Relaxed structures: Fm-3m PbSe(110) on Fd-3m La2Zr2O7(110)

3 cells of PbSe(110) on 1 of La2Zr2O7(110), with [1-1-2] along [1-10]; the film is strained by +1.3% and +1.3% in the plane and −1.1% along its normal. The learned potential PET-MAD placed the film on the substrate, for up to three pairs of terminations. DFT then relaxed up to 6 Å on each side of the interface, with the rest of the substrate held and the rest of the film rigid, and the same atoms of each slab alone.

The strained slab of Fm-3m PbSe(110) alone (33 Pb and 33 Se atoms), relaxed in r2SCAN+rVV10:
66
Lattice="7.6252 0 0 0 10.7837 0 0 0 34.56" pbc="T T F"
Se 4.149 1.762 6.608
Pb 1.337 3.753 6.649
Se 6.693 5.357 6.609
Se 1.607 8.951 6.609
Pb 6.419 0.158 6.652
Pb 3.882 7.351 6.651
Pb 2.781 0.037 8.527
Se 0.248 1.826 8.548
Pb 5.322 3.632 8.527
Se 2.788 5.421 8.548
Pb 0.237 7.227 8.528
Se 5.331 9.016 8.549
Pb 6.524 0.087 10.913
Se 4.161 1.754 10.913
Pb 1.441 3.682 10.913
Se 6.703 5.348 10.913
Pb 3.983 7.276 10.912
Se 1.62 8.943 10.913
Pb 2.804 0.02 12.978
Se 0.262 1.817 12.978
Pb 5.345 3.614 12.978
Se 2.804 5.412 12.978
Pb 0.262 7.209 12.978
Se 5.345 9.006 12.978
Pb 6.616 0.02 15.127
Se 4.075 1.817 15.127
Pb 1.533 3.614 15.127
Se 6.616 5.412 15.127
Pb 4.075 7.209 15.127
Se 1.533 9.006 15.127
Pb 2.804 0.02 17.276
Se 0.262 1.817 17.276
Pb 5.345 3.614 17.276
Se 2.804 5.412 17.276
Pb 0.262 7.209 17.276
Se 5.345 9.006 17.276
Pb 6.616 0.02 19.425
Se 4.075 1.817 19.425
Pb 1.533 3.614 19.425
Se 6.616 5.412 19.425
Pb 4.075 7.209 19.425
Se 1.533 9.006 19.425
Pb 2.804 0.02 21.574
Se 0.262 1.817 21.574
Pb 5.345 3.614 21.574
Se 2.804 5.412 21.574
Pb 0.262 7.209 21.574
Se 5.345 9.006 21.574
Pb 6.52 0.091 23.636
Se 4.155 1.758 23.641
Pb 1.437 3.686 23.636
Se 6.697 5.352 23.641
Pb 3.978 7.281 23.636
Se 1.613 8.947 23.641
Pb 2.777 0.038 26.033
Se 0.245 1.829 26.005
Pb 5.319 3.633 26.033
Se 2.787 5.423 26.005
Pb 0.235 7.227 26.033
Se 5.329 9.018 26.005
Pb 6.418 0.162 27.903
Pb 1.335 3.756 27.903
Pb 3.877 7.351 27.903
Se 4.142 1.766 27.952
Se 6.684 5.361 27.952
Se 1.6 8.956 27.952
